Relaxed point defects in Ti2SnSb3 (Fmm2)

Each is one defect in a periodic cell, named by the atoms that it adds and removes. Nearby atoms may have rearranged, and its site needn't be the most stable one. Unless it was free, the lattice is the bulk crystal's, which may come from another functional.

One interstitial H atom (HSb18Sn6Ti12), relaxed in r2SCAN with the lattice free:
37
Lattice="0 0.0014 -9.503 0 9.7125 -0.0014 8.5234 -0.0007 4.7515" pbc="T T T"
Sb 0.001 6.351 -9.5
Sn 0.021 0.013 -8.055
Ti 1.415 2.438 -7.141
Ti 4.241 2.471 -7.137
Ti 1.424 7.3 -7.142
Sb 2.866 0.014 -6.271
Sb 0.002 4.869 -6.268
Sb 5.688 4.862 -6.279
Sb 0.015 1.492 -4.751
Sb 5.688 1.501 -4.756
Sb 2.848 3.395 -4.751
Sb 5.688 8.247 -4.766
Sb 2.851 6.35 -4.749
Sb 0.031 8.241 -4.747
Sn 2.83 0.013 -3.303
Sn 0.035 4.871 -3.291
Sn 5.688 4.874 -3.301
Ti 1.436 2.437 -2.39
Ti 4.265 2.446 -2.393
Ti 7.111 2.446 -2.393
Ti 1.428 7.299 -2.39
Ti 4.267 7.297 -2.394
Ti 7.109 7.297 -2.394
Sb 5.688 0.028 -1.579
Sb 2.849 4.868 -1.517
Sb 2.837 1.491 0
Sb 0.004 3.394 0.001
Sb 5.688 3.426 -0.037
Sb 5.688 6.331 -0.016
Sb 2.821 8.24 0.005
Sn 5.688 9.452 1.266
Sn 2.817 4.871 1.46
H 5.688 1.569 1.787
Ti 7.134 2.469 2.366
Ti 4.249 7.27 2.367
Ti 7.126 7.27 2.367
Sb 8.51 0.013 3.232
